Computed properties of CsRb3Li2Sb2 (Pm)

CsRb3Li2Sb2 was modelled from Cs2LiSb (Cmcm; itself a constructed crystal) by replacing 75% of the Cs by Rb in an ordered pattern.

VASP relaxed the cell in r2SCAN, with PBE PAW potentials (Li_sv, Rb_sv, Sb, Cs_sv), a 520 eV cutoff, Gaussian smearing of 0.02 eV. That geometry also served for the hybrid HSE06 (VASP) and the hybrid PBE0 (VASP). A copy was also relaxed with PBEsol (VASP).

Computing times, on virtual CPUs of a shared Intel Xeon server
Method | k-points | One run
r2SCAN (VASP) | 4×4×4 | 7.2 min on 2 CPUs
PBEsol (VASP) | 4×4×4 | 4.6 min on 1 CPU
PBE0 (VASP) | 2×2×2 | 87 s on 6 CPUs
HSE06 (VASP) | 2×2×2 | 94 s on 6 CPUs
One run is the wall time to compute the 8-atom cell from scratch, at fixed geometry with those k-points, plus any analysis of its bands, orbitals and charges, which differs between methods.

Spin-orbit coupling is left out of the properties listed below, though the crystal holds Sb. Optical values are for the mean permittivity over polarisations, from direct transitions, broadened by 0.1 eV or more, and lack excitons, local fields and phonons. They have a k-mesh of their own (6×6×6), which can leave them a few per cent off. For HSE06 and PBE0 they come from the transitions of r2SCAN, all moved by the difference between the direct gaps, which can jump by a few tenths of an eV where that gap changes its k-point or its bands. The onset of absorption is not the band gap. In tests on known crystals, it was typically 23% too low in PBEsol and 8% too low in r2SCAN, but 9% too high with the hybrid HSE06. In tests on transparent crystals, the index at 589 nm was typically 11% too high in PBEsol and 6% too high in r2SCAN, and 3 or 4% off with the hybrid HSE06. PBE0 is a global hybrid on PBE. PBE0 typically makes a semiconductor's gap 0.5 eV too wide.

The crystal is monoclinic (Pm). Its primitive cell in extended XYZ format, in Å:
8
Lattice="5.502 -4.2463 0 5.7627 4.5876 0 0 0 6.5569" pbc="T T T"
Li 5.755 4.578 0.005
Li 5.755 4.578 3.274
Sb 5.61 2.457 1.639
Sb 5.66 -2.142 4.918
Rb 7.409 -0.984 1.639
Rb 3.873 1.325 4.918
Rb 7.621 1.424 4.918
Cs 3.636 -1.038 1.639

Property | r2SCAN | HSE06 | PBEsol | PBE0
Band gap (eV) | 1.21 | 1.35 | 0.78 | 1.96
Formation energy (eV/atom) | −0.607 | n/a | −0.461 | n/a
Volume per atom (Å³) | 40.74 | n/a | 39.15 | n/a
Onset of strong absorption (10 per μm), in eV | 2.09 | 2.23 | 1.75 | 2.80
Reflectance at 589 nm (%) | 30.6 | 27.6 | 40.4 | 20.9
Refractive index at 589 nm | 3.40 | 3.18 | 3.75 | 2.69

In r2SCAN the gap is indirect; the valence edge is mainly Sb p; the conduction edge is mainly Sb s and Rb s.

At 0 K, PBEsol finds no imaginary vibration at the zone centre.